Crystal record: V2SiAs2S2 (P-6m2)

V2SiAs2S2 was derived from V2SiN2S2 (P-6m2; itself a randomly generated crystal) by replacing N by As.

r2SCAN: meta-GGA DFT (VASP), gave the structure
PBEsol: plane-wave DFT (VASP), relaxed for itself
PET-MAD-S 1.6: machine-learned potential, relaxed for itself
LAK: meta-GGA DFT (VASP), relaxed for itself

Computing times, on virtual CPUs of a shared Intel Xeon server
Method | k-points | One run
r2SCAN (VASP) | 13×13×3 | not given
r2SCAN (GPAW) | 13×13×3 | 3.1 min on 8 CPUs
PBEsol (VASP) | 13×13×3 | not given
LAK (VASP) | 13×13×3 | not given
HSE06 (VASP) | 7×7×2 | not given
PET-MAD-S 1.6 | n/a | under 1 s on 1 CPU
One run is the wall time to compute the 7-atom cell from scratch, at fixed geometry with those k-points, plus any analysis of its bands, orbitals and charges, which differs between methods.

A machine-learned potential finds that this structure, once disturbed, distorts and gains at least 321 meV per atom. Bulk V2SiAs2S2 was computed without spin, since parallel spins gain little or nothing in it. At its relaxed geometry under PBEsol, an antiparallel start keeps its moments and ends about 5 meV per magnetic atom lower, which may be the k-mesh's error, so whether it is magnetic is left open. The formation energy's elemental references include the S8 molecule. The density of states is a broadened average over interpolated bands, and can be 20% or more from the value at the Fermi level itself.

Property | r2SCAN | PBEsol | PET-MAD-S 1.6 | LAK
Formation energy (eV/atom) | −0.162 | −0.128 | −0.168 | −0.084
Volume per atom (Å³) | 17.69 | 17.32 | 17.75 | 18.23
Bulk modulus (GPa) | n/a | n/a | 95 | n/a
Density of states at E_F (states/eV per atom) | 0.57 | 0.60 | n/a | 0.60

It has no band gap in r2SCAN, and the states at the Fermi level are mainly V d.

At 0 K, PET-MAD-S 1.6 finds it unstable, with imaginary vibration at the zone centre (down to 309i cm⁻¹).

The crystal is hexagonal (P-6m2). Its primitive cell in POSCAR format:
V2SiAs2S2
1.0
3.6675 0 0
-1.8338 3.1762 0
0 0 10.6299
As Si S V
2 1 2 2
Direct
0 0 0
0.6667 0.3333 0.5
0 0 0.5
0 0 0.7367
0 0 0.2633
0.3333 0.6667 0.8565
0.3333 0.6667 0.1435